Relaxed structures: R-3c Ni3C(10-14) on Fd-3m Si(110)

2 cells of Ni3C(10-14) on 3 of Si(110), with [20-2-1] along [1-1-2]; the film is strained by +3.4% and −1.6% in the plane and −1.2% along its normal. The learned potential PET-MAD placed the film on the substrate, for up to three pairs of terminations. DFT then relaxed up to 6 Å on each side of the interface, with the rest of the substrate held and the rest of the film rigid, and the same atoms of each slab alone.

The interface (20 C, 6 H, 60 Ni and 72 Si atoms), relaxed in r2SCAN+rVV10:
158
Lattice="3.8403 5.431 0 -7.6806 5.431 0 0 0 48" pbc="T T F"
H 0.008 2.223 6.75
H -5.749 4.58 6.75
H -1.909 4.58 6.75
H 1.932 4.58 6.75
H -3.832 7.654 6.75
H 0.008 7.654 6.75
Si 0.008 1.355 7.967
Si -5.753 5.451 7.966
Si -1.913 5.451 7.966
Si 1.927 5.451 7.966
Si -3.832 6.786 7.967
Si 0.008 6.786 7.967
Si -3.835 2.723 9.866
Si 0.006 2.723 9.866
Si -5.754 4.077 9.865
Si -1.914 4.077 9.865
Si 1.927 4.077 9.865
Si -3.835 8.154 9.866
Si 0.004 1.359 11.779
Si -5.758 5.435 11.78
Si -1.918 5.435 11.78
Si 1.922 5.435 11.78
Si -3.836 6.79 11.779
Si 0.004 6.79 11.779
Si -3.84 2.716 13.693
Si 0 2.716 13.693
Si -5.76 4.073 13.693
Si -1.92 4.073 13.693
Si 1.92 4.073 13.693
Si -3.84 8.146 13.693
Si 0 1.358 15.613
Si -5.76 5.431 15.613
Si -1.92 5.431 15.613
Si 1.92 5.431 15.613
Si -3.84 6.789 15.613
Si 0 6.789 15.613
Si -3.84 2.716 17.534
Si 0 2.716 17.534
Si -5.76 4.073 17.534
Si -1.92 4.073 17.534
Si 1.92 4.073 17.534
Si -3.84 8.146 17.534
Si 0 1.358 19.454
Si -5.76 5.431 19.454
Si -1.92 5.431 19.454
Si 1.92 5.431 19.454
Si -3.84 6.789 19.454
Si 0 6.789 19.454
Si -3.84 2.716 21.374
Si 0 2.716 21.374
Si -5.76 4.073 21.374
Si -1.92 4.073 21.374
Si 1.92 4.073 21.374
Si -3.84 8.146 21.374
Si 0 1.358 23.294
Si -5.76 5.431 23.294
Si -1.92 5.431 23.294
Si 1.92 5.431 23.294
Si -3.84 6.789 23.294
Si 0 6.789 23.294
Si -0.059 2.803 25.07
Si 1.919 4.006 25.114
Si -3.82 2.738 25.239
Si -1.929 9.474 25.231
Si -1.93 4.168 25.328
Si -3.835 8.104 25.255
Si -0.04 1.282 26.777
Si 1.881 5.421 26.939
Si -5.8 5.426 27.137
Si -3.82 6.729 27.2
Si 0.053 6.906 27.236
Si -1.869 5.416 27.436
Si -0.079 2.541 28.676
Si 1.894 3.991 28.784
Si -3.164 2.583 29.352
Si -6.431 5.198 29.448
Si -3.782 7.346 29.466
Si -0.376 4.761 29.578
Ni -2.574 4.906 29.735
Ni 1.774 5.943 29.946
Ni -1.742 8.568 29.932
Ni -6.037 7.521 30.013
Ni -4.23 9.388 30.453
Ni -1.075 2.797 30.637
Ni -4.774 5.643 30.854
Ni -0.412 6.576 30.858
Ni 0.286 0.658 31.457
Ni -3.525 3.379 31.54
Ni 0.897 4.259 31.523
C 0.635 2.449 31.645
C -3.15 5.174 31.593
C 2.498 5.23 31.576
Ni -2.896 7.011 31.567
C -1.343 7.99 31.67
Ni -1.486 4.799 32.285
Ni -2.242 9.461 32.326
Ni 1.656 6.687 32.37
Ni -5.343 7.641 32.37
Ni -0.217 2.643 33.242
Ni 2.964 4.528 33.217
Ni -3.987 5.387 33.262
Ni -0.883 7.248 33.294
Ni -2.72 3.252 34.006
C -1.097 4.139 34.005
Ni 0.524 5.02 33.997
Ni -6.562 5.985 33.993
C -4.924 6.852 34.005
C 0.811 6.854 34.021
Ni -3.308 7.758 34.02
C -3.039 9.591 34.009
Ni -1.353 1.063 34.803
Ni 1.849 2.881 34.799
Ni -5.195 3.812 34.796
Ni -1.987 5.595 34.792
Ni -0.658 3.416 35.67
Ni -4.498 6.131 35.67
Ni -0.016 7.027 35.671
Ni -3.856 9.743 35.671
Ni 0.718 1.228 36.459
C 1.01 3.057 36.46
Ni -3.123 3.943 36.459
Ni 1.31 4.887 36.46
C -2.83 5.773 36.46
C 2.933 5.775 36.458
Ni -2.53 7.602 36.46
C -0.907 8.49 36.458
Ni -1.811 1.809 37.233
Ni -5.651 4.524 37.233
Ni -1.148 5.412 37.234
Ni -4.988 8.127 37.234
Ni 0.183 3.21 38.122
Ni 3.35 5.044 38.123
Ni -3.658 5.925 38.122
Ni -0.49 7.76 38.123
C -2.652 1.961 38.896
Ni -2.354 3.792 38.861
C -6.493 4.676 38.896
C -0.721 4.669 38.896
Ni 0.904 5.561 38.862
Ni -6.194 6.507 38.861
C -4.562 7.385 38.896
Ni -2.936 8.276 38.862
Ni -0.999 1.647 39.73
Ni 2.269 3.407 39.73
Ni -4.84 4.362 39.73
Ni -1.571 6.122 39.73
Ni -0.336 3.939 40.562
Ni -4.176 6.655 40.562
Ni 0.375 7.511 40.562
Ni -3.465 10.226 40.562
Ni 0.996 1.841 41.175
Ni -2.845 4.557 41.175
Ni 1.791 5.353 41.173
Ni -2.05 8.068 41.173
C -0.483 0.804 41.288
C -4.323 3.52 41.288
C 1.306 3.612 41.289
C -2.535 6.328 41.289

The strained slab of R-3c Ni3C(10-14) alone (20 C and 60 Ni atoms), relaxed in r2SCAN+rVV10:
80
Lattice="3.8403 5.431 0 -7.6806 5.431 0 0 0 25.6" pbc="T T F"
Ni -2.098 4.903 7.206
Ni 1.851 6.182 7.207
Ni -5.942 7.62 7.205
Ni -1.988 8.898 7.207
Ni -1.088 2.828 7.941
Ni -4.928 5.545 7.941
Ni -0.441 6.443 7.943
Ni -4.281 9.157 7.943
C 0.593 2.517 8.534
C -3.247 5.232 8.531
C 2.546 5.209 8.532
C -1.293 7.926 8.532
Ni 0.341 0.65 8.639
Ni -3.498 3.366 8.639
Ni 0.871 4.349 8.641
Ni -2.967 7.064 8.642
Ni -1.554 4.866 9.499
Ni 1.637 6.684 9.499
Ni -5.394 7.581 9.499
Ni -2.204 9.4 9.499
Ni -0.167 2.672 10.311
Ni 2.946 4.545 10.311
Ni -4.007 5.387 10.31
Ni -0.894 7.261 10.311
Ni -2.75 3.252 11.128
C -1.101 4.106 11.11
Ni 0.516 5.017 11.126
Ni -6.59 5.968 11.127
C -4.941 6.821 11.11
C 0.769 6.856 11.111
Ni -3.325 7.732 11.126
C -3.072 9.571 11.111
Ni -1.372 1.08 11.899
Ni 1.847 2.876 11.9
Ni -5.212 3.796 11.899
Ni -1.994 5.591 11.9
Ni -0.672 3.411 12.771
Ni -4.512 6.126 12.771
Ni -0.029 7.023 12.772
Ni -3.87 9.738 12.772
Ni 0.704 1.223 13.559
C 0.996 3.053 13.561
Ni -3.137 3.938 13.559
Ni 1.296 4.882 13.561
C -2.844 5.768 13.561
C 2.919 5.77 13.559
Ni -2.544 7.598 13.561
C -0.921 8.485 13.559
Ni -1.825 1.804 14.333
Ni -5.665 4.52 14.333
Ni -1.162 5.407 14.335
Ni -5.002 8.122 14.335
Ni 0.169 3.205 15.223
Ni 3.336 5.039 15.223
Ni -3.671 5.92 15.223
Ni -0.504 7.755 15.223
C -2.666 1.956 15.996
Ni -2.368 3.787 15.962
C -6.506 4.672 15.996
C -0.735 4.665 15.997
Ni 0.891 5.556 15.963
Ni -6.208 6.503 15.962
C -4.575 7.38 15.997
Ni -2.95 8.271 15.963
Ni -1.013 1.642 16.831
Ni 2.256 3.402 16.83
Ni -4.854 4.357 16.831
Ni -1.585 6.118 16.83
Ni -0.35 3.934 17.662
Ni -4.19 6.65 17.662
Ni 0.361 7.506 17.663
Ni -3.479 10.222 17.663
Ni 0.982 1.836 18.275
Ni -2.858 4.552 18.275
Ni 1.777 5.348 18.274
Ni -2.063 8.064 18.274
C -0.497 0.799 18.388
C -4.337 3.515 18.388
C 1.292 3.607 18.39
C -2.548 6.323 18.39

The interface (20 C, 6 H, 60 Ni and 72 Si atoms), relaxed in r2SCAN+rVV10:
158
Lattice="3.8403 5.431 0 -7.6806 5.431 0 0 0 48" pbc="T T F"
H 0.008 2.223 6.744
H -5.749 4.58 6.744
H -1.909 4.58 6.744
H 1.932 4.58 6.744
H -3.832 7.654 6.744
H 0.008 7.654 6.744
Si 0.008 1.355 7.96
Si -5.753 5.451 7.959
Si -1.913 5.451 7.959
Si 1.927 5.451 7.959
Si -3.832 6.786 7.96
Si 0.008 6.786 7.96
Si -3.835 2.723 9.86
Si 0.006 2.723 9.86
Si -5.754 4.077 9.858
Si -1.914 4.077 9.858
Si 1.927 4.077 9.858
Si -3.835 8.154 9.86
Si 0.004 1.359 11.772
Si -5.758 5.435 11.774
Si -1.918 5.435 11.774
Si 1.922 5.435 11.774
Si -3.836 6.79 11.772
Si 0.004 6.79 11.772
Si -3.84 2.716 13.687
Si 0 2.716 13.687
Si -5.76 4.073 13.687
Si -1.92 4.073 13.687
Si 1.92 4.073 13.687
Si -3.84 8.146 13.687
Si 0 1.358 15.607
Si -5.76 5.431 15.607
Si -1.92 5.431 15.607
Si 1.92 5.431 15.607
Si -3.84 6.789 15.607
Si 0 6.789 15.607
Si -3.84 2.716 17.527
Si 0 2.716 17.527
Si -5.76 4.073 17.527
Si -1.92 4.073 17.527
Si 1.92 4.073 17.527
Si -3.84 8.146 17.527
Si 0 1.358 19.447
Si -5.76 5.431 19.447
Si -1.92 5.431 19.447
Si 1.92 5.431 19.447
Si -3.84 6.789 19.447
Si 0 6.789 19.447
Si -3.84 2.716 21.367
Si 0 2.716 21.367
Si -5.76 4.073 21.367
Si -1.92 4.073 21.367
Si 1.92 4.073 21.367
Si -3.84 8.146 21.367
Si 0 1.358 23.288
Si -5.76 5.431 23.288
Si -1.92 5.431 23.288
Si 1.92 5.431 23.288
Si -3.84 6.789 23.288
Si 0 6.789 23.288
Si 1.953 3.971 25.12
Si -0.034 2.736 25.152
Si -1.966 4.048 25.156
Si -0.035 8.137 25.224
Si -3.757 8.191 25.202
Si -5.727 4.193 25.325
Si 1.972 5.234 27.037
Si -2.033 5.44 27.017
Si 0.04 6.546 26.964
Si -0.098 1.421 27.058
Si -5.735 5.737 27.246
Si -3.725 7.03 27.244
Si -2.465 4.186 28.914
Si -0.643 2.582 29.017
Si 0.792 7.272 29.007
Si 1.536 4.548 29.317
Si -2.745 8.039 29.253
Si -5.887 5.027 29.478
Ni -4.543 3.31 29.927
Ni -0.529 4.469 30.223
Ni -4.528 7.045 30.191
Ni 2.519 6.31 30.308
Ni -4.077 9.547 30.351
Ni 0.692 2.181 30.858
C -7.23 5.769 30.884
Ni -3.042 4.967 30.964
C -5.391 8.456 30.984
C -1.449 5.867 31.094
Ni 0.157 6.734 31.105
C -3.294 3.126 31.274
Ni -2.404 7.331 31.611
Ni -5.554 5.47 31.741
Ni -1.604 2.826 31.824
Ni 1.504 4.532 31.778
Ni -0.314 0.508 32.617
Ni -1.027 5.124 32.725
Ni -4.872 7.871 32.656
Ni -4.275 3.268 32.751
C -1.215 1.98 33.445
Ni 0.387 2.895 33.432
C -5.123 4.773 33.45
Ni -3.497 5.661 33.409
C -3.182 7.485 33.381
Ni -2.897 9.301 33.446
C 0.664 4.728 33.458
Ni 0.996 6.549 33.454
Ni -2.148 3.462 34.225
Ni 2.342 4.386 34.222
Ni -6.001 6.222 34.214
Ni -1.536 7.088 34.206
Ni -0.813 1.275 35.103
Ni -4.667 4.024 35.115
Ni -0.175 4.9 35.112
Ni -4.008 7.629 35.075
Ni 1.155 2.769 35.88
C -2.986 3.655 35.88
Ni -2.686 5.485 35.88
C -6.826 6.371 35.88
C -1.063 6.372 35.879
Ni 0.562 7.256 35.879
C -4.903 9.088 35.879
Ni -3.278 9.972 35.879
Ni -1.313 3.296 36.667
Ni 1.88 5.117 36.667
Ni -5.153 6.012 36.667
Ni -1.96 7.832 36.667
Ni 0.01 1.114 37.539
Ni -3.83 3.829 37.539
Ni -0.619 5.632 37.54
Ni -4.459 8.348 37.54
C -0.875 2.579 38.339
Ni 0.741 3.466 38.311
C -4.715 5.294 38.339
C 1.057 5.285 38.34
Ni -3.099 6.182 38.311
Ni 1.355 7.105 38.312
C -2.784 8 38.34
Ni -2.485 9.821 38.312
Ni -1.818 4.037 39.062
Ni 2.747 4.882 39.061
Ni -5.659 6.752 39.062
Ni -1.094 7.597 39.061
Ni -0.387 1.839 40.011
Ni -4.228 4.555 40.011
Ni 0.197 5.498 40.012
Ni -3.643 8.213 40.012
Ni -2.929 2.389 40.714
Ni 1.562 3.287 40.712
Ni -6.769 5.104 40.714
Ni -2.278 6.003 40.712
C -2.58 4.191 40.827
C -6.421 6.907 40.827
C -0.695 6.931 40.825
C -4.535 9.646 40.825
Ni -0.893 3.805 41.298
Ni 2.223 5.679 41.295
Ni -4.733 6.521 41.298
Ni -1.617 8.395 41.295

The strained slab of R-3c Ni3C(10-14) alone (20 C and 60 Ni atoms), relaxed in r2SCAN+rVV10:
80
Lattice="3.8403 5.431 0 -7.6806 5.431 0 0 0 24" pbc="T T F"
Ni -0.536 4.36 6.57
Ni 2.595 6.222 6.57
Ni -4.377 7.076 6.569
Ni -1.246 8.934 6.57
C -3.406 3.126 7.033
C -7.246 5.841 7.033
C -1.453 5.818 7.033
C -5.293 8.534 7.033
Ni 0.79 2.211 7.181
Ni -3.051 4.927 7.18
Ni 0.127 6.753 7.181
Ni -3.714 9.469 7.179
Ni -1.761 2.757 7.869
Ni 1.491 4.531 7.867
Ni -5.601 5.471 7.867
Ni -2.351 7.245 7.868
Ni -0.305 0.575 8.82
Ni -4.145 3.291 8.82
Ni -1.05 5.176 8.821
Ni -4.89 7.891 8.82
C -1.266 2.021 9.54
C -5.106 4.736 9.54
C 0.633 4.751 9.54
C -3.208 7.466 9.54
Ni 0.343 2.93 9.57
Ni -3.498 5.645 9.571
Ni 0.955 6.57 9.57
Ni -2.886 9.286 9.57
Ni -2.147 3.495 10.337
Ni 2.318 4.413 10.336
Ni -5.988 6.211 10.337
Ni -1.522 7.128 10.336
Ni -0.832 1.32 11.225
Ni -4.673 4.035 11.225
Ni -0.173 4.924 11.225
Ni -4.013 7.639 11.226
Ni 1.148 2.789 11.996
C -2.992 3.675 11.996
Ni -2.692 5.505 11.996
C -6.832 6.391 11.996
C -1.069 6.393 11.994
Ni 0.556 7.276 11.995
C -4.909 9.108 11.994
Ni -3.285 9.992 11.995
Ni -1.319 3.316 12.783
Ni 1.874 5.137 12.783
Ni -5.16 6.032 12.783
Ni -1.967 7.852 12.783
Ni 0.004 1.134 13.655
Ni -3.836 3.849 13.655
Ni -0.625 5.652 13.656
Ni -4.466 8.368 13.656
Ni 0.735 3.486 14.427
Ni -3.106 6.202 14.427
Ni 1.349 7.125 14.428
Ni -2.491 9.841 14.428
C -0.881 2.599 14.455
C -4.722 5.314 14.455
C 1.05 5.305 14.456
C -2.79 8.02 14.456
Ni -1.825 4.057 15.178
Ni 2.74 4.902 15.177
Ni -5.665 6.772 15.178
Ni -1.1 7.617 15.177
Ni -0.394 1.859 16.127
Ni -4.234 4.575 16.127
Ni 0.191 5.518 16.128
Ni -3.649 8.233 16.128
Ni -2.935 2.409 16.83
Ni 1.556 3.307 16.828
Ni -6.776 5.124 16.83
Ni -2.284 6.023 16.828
C -2.587 4.211 16.943
C -6.427 6.927 16.943
C -0.702 6.951 16.941
C -4.542 9.666 16.941
Ni -0.899 3.825 17.414
Ni 2.216 5.699 17.411
Ni -4.739 6.541 17.414
Ni -1.624 8.415 17.411

The interface (20 C, 6 H, 60 Ni and 72 Si atoms), relaxed in r2SCAN+rVV10:
158
Lattice="3.8403 5.431 0 -7.6806 5.431 0 0 0 50.4" pbc="T T F"
H 0.008 2.223 7.652
H -5.749 4.58 7.652
H -1.909 4.58 7.652
H 1.932 4.58 7.652
H -3.832 7.654 7.652
H 0.008 7.654 7.652
Si 0.008 1.355 8.868
Si -5.753 5.451 8.867
Si -1.913 5.451 8.867
Si 1.927 5.451 8.867
Si -3.832 6.786 8.868
Si 0.008 6.786 8.868
Si -3.835 2.723 10.768
Si 0.006 2.723 10.768
Si -5.754 4.077 10.766
Si -1.914 4.077 10.766
Si 1.927 4.077 10.766
Si -3.835 8.154 10.768
Si 0.004 1.359 12.68
Si -5.758 5.435 12.681
Si -1.918 5.435 12.681
Si 1.922 5.435 12.681
Si -3.836 6.79 12.68
Si 0.004 6.79 12.68
Si -3.84 2.716 14.595
Si 0 2.716 14.595
Si -5.76 4.073 14.595
Si -1.92 4.073 14.595
Si 1.92 4.073 14.595
Si -3.84 8.146 14.595
Si 0 1.358 16.515
Si -5.76 5.431 16.515
Si -1.92 5.431 16.515
Si 1.92 5.431 16.515
Si -3.84 6.789 16.515
Si 0 6.789 16.515
Si -3.84 2.716 18.435
Si 0 2.716 18.435
Si -5.76 4.073 18.435
Si -1.92 4.073 18.435
Si 1.92 4.073 18.435
Si -3.84 8.146 18.435
Si 0 1.358 20.355
Si -5.76 5.431 20.355
Si -1.92 5.431 20.355
Si 1.92 5.431 20.355
Si -3.84 6.789 20.355
Si 0 6.789 20.355
Si -3.84 2.716 22.275
Si 0 2.716 22.275
Si -5.76 4.073 22.275
Si -1.92 4.073 22.275
Si 1.92 4.073 22.275
Si -3.84 8.146 22.275
Si 0 1.358 24.195
Si -5.76 5.431 24.195
Si -1.92 5.431 24.195
Si 1.92 5.431 24.195
Si -3.84 6.789 24.195
Si 0 6.789 24.195
Si -0.007 2.682 26.141
Si -3.817 2.777 26.078
Si -1.883 4.108 26.121
Si 1.889 4.061 26.128
Si -3.871 8.123 26.122
Si -1.94 9.466 26.092
Si -0.015 1.259 28.035
Si -5.797 5.328 28.03
Si 1.85 5.444 28.035
Si -1.841 5.554 27.994
Si -3.885 6.702 28.007
Si 0.06 6.936 28.02
Si -1.561 4.121 29.794
Si -4.149 8.181 29.785
Si 0.034 2.419 30.045
Si -3.682 2.898 29.963
Si 1.64 4.16 29.993
Si -1.981 9.409 29.977
C -2.939 2.092 31.537
C -6.505 4.925 31.546
C -1.047 4.937 31.47
C -4.668 7.566 31.499
Ni 0.634 5.712 31.561
Ni -6.318 6.715 31.627
Ni -2.604 3.951 31.814
Ni -3.071 8.533 31.79
Ni -1.159 1.779 32.173
Ni 2.126 3.664 32.29
Ni -4.908 4.615 32.39
Ni -1.734 6.394 32.38
Ni -0.492 4.152 33.132
Ni -4.28 6.866 33.167
Ni 0.189 7.718 33.247
Ni -3.627 10.509 33.159
C -0.715 1.078 33.917
C 1.182 3.795 33.925
Ni 0.898 1.98 33.971
C -4.556 3.767 34.009
Ni 1.508 5.615 33.961
C -2.647 6.497 34.003
Ni -2.938 4.673 34.073
Ni -2.339 8.329 34.051
Ni -1.599 2.53 34.733
Ni -5.452 5.258 34.764
Ni -0.952 6.131 34.763
Ni -4.817 8.888 34.752
Ni -0.282 0.355 35.614
Ni 0.371 3.955 35.611
Ni -4.125 3.038 35.664
Ni -3.485 6.664 35.656
C -2.444 2.702 36.418
Ni -2.144 4.531 36.418
C -6.285 5.417 36.418
C -0.521 5.419 36.416
Ni 1.103 6.303 36.417
Ni -5.985 7.247 36.418
C -4.361 8.134 36.416
Ni -2.737 9.018 36.417
Ni -0.772 2.343 37.205
Ni 2.422 4.163 37.205
Ni -4.612 5.058 37.205
Ni -1.419 6.879 37.205
Ni -3.299 2.872 38.071
Ni -0.078 4.669 38.071
Ni -7.139 5.588 38.071
Ni -3.919 7.385 38.071
C -0.348 1.637 38.867
Ni 1.296 2.495 38.851
C 1.614 4.323 38.866
C -4.188 4.353 38.867
Ni -2.544 5.211 38.851
Ni 1.875 6.16 38.852
C -2.226 7.038 38.866
Ni -1.965 8.876 38.852
Ni -1.283 3.074 39.66
Ni -5.123 5.79 39.66
Ni -0.562 6.636 39.663
Ni -4.402 9.352 39.663
Ni 0.108 0.875 40.477
Ni -3.733 3.591 40.477
Ni 0.74 4.499 40.474
Ni -3.101 7.214 40.474
Ni -1.794 5.095 41.339
Ni 1.512 6.827 41.336
Ni -5.634 7.811 41.339
Ni -2.328 9.542 41.336
C -2.042 3.234 41.421
C -5.882 5.949 41.421
C -0.156 5.973 41.428
C -3.996 8.689 41.428
Ni -0.359 2.894 42.025
Ni 2.805 4.737 42.022
Ni -4.2 5.609 42.025
Ni -1.035 7.453 42.022
Ni -3.189 3.542 42.765
Ni 0.519 4.984 42.763
Ni -7.03 6.258 42.765
Ni -3.322 7.699 42.763

The strained slab of R-3c Ni3C(10-14) alone (20 C and 60 Ni atoms), relaxed in r2SCAN+rVV10:
80
Lattice="3.8403 5.431 0 -7.6806 5.431 0 0 0 25.6" pbc="T T F"
C -2.764 2.124 7.207
C -6.604 4.839 7.207
C -0.967 4.927 7.206
C -4.808 7.642 7.206
Ni -2.438 3.891 7.337
Ni 0.59 5.823 7.338
Ni -6.279 6.606 7.337
Ni -3.252 8.538 7.338
Ni -1.126 1.822 7.943
Ni 2.041 3.654 7.943
Ni -4.967 4.536 7.943
Ni -1.798 6.37 7.943
Ni -0.453 4.116 8.786
Ni -4.293 6.83 8.785
Ni 0.141 7.77 8.786
Ni -3.701 10.485 8.785
C -0.736 1.075 9.593
Ni 0.898 1.951 9.627
C -4.576 3.791 9.593
C 1.208 3.773 9.593
Ni -2.942 4.667 9.627
Ni 1.49 5.606 9.627
C -2.632 6.489 9.593
Ni -2.35 8.322 9.626
Ni -1.627 2.541 10.38
Ni -5.467 5.256 10.38
Ni -0.953 6.14 10.379
Ni -4.793 8.854 10.379
Ni -0.297 0.337 11.264
Ni -4.138 3.052 11.264
Ni 0.365 3.939 11.264
Ni -3.475 6.654 11.264
C -2.456 2.691 12.044
Ni -2.156 4.52 12.044
C -6.296 5.406 12.044
C -0.533 5.408 12.042
Ni 1.091 6.292 12.043
Ni -5.997 7.236 12.044
C -4.373 8.124 12.042
Ni -2.749 9.008 12.043
Ni -0.783 2.332 12.831
Ni 2.41 4.152 12.831
Ni -4.624 5.048 12.831
Ni -1.431 6.868 12.831
Ni -3.311 2.861 13.697
Ni -0.09 4.658 13.696
Ni -7.151 5.577 13.697
Ni -3.931 7.374 13.696
C -0.36 1.626 14.492
Ni 1.284 2.484 14.477
C -4.2 4.342 14.492
C 1.602 4.312 14.491
Ni -2.556 5.2 14.477
Ni 1.863 6.149 14.477
C -2.238 7.027 14.491
Ni -1.977 8.865 14.477
Ni -1.294 3.063 15.286
Ni -5.135 5.779 15.286
Ni -0.574 6.625 15.288
Ni -4.414 9.341 15.288
Ni 0.096 0.865 16.103
Ni -3.744 3.58 16.103
Ni 0.728 4.488 16.1
Ni -3.113 7.203 16.1
C -2.054 3.223 17.047
Ni -1.806 5.084 16.965
C -5.894 5.939 17.047
Ni 1.5 6.816 16.961
Ni -5.646 7.8 16.965
Ni -2.34 9.531 16.961
C -0.168 5.962 17.054
C -4.008 8.678 17.054
Ni 2.794 4.726 17.648
Ni -1.047 7.442 17.648
Ni -0.371 2.883 17.65
Ni -4.212 5.598 17.65
Ni -3.201 3.531 18.391
Ni 0.507 4.973 18.388
Ni -7.042 6.247 18.391
Ni -3.334 7.688 18.388
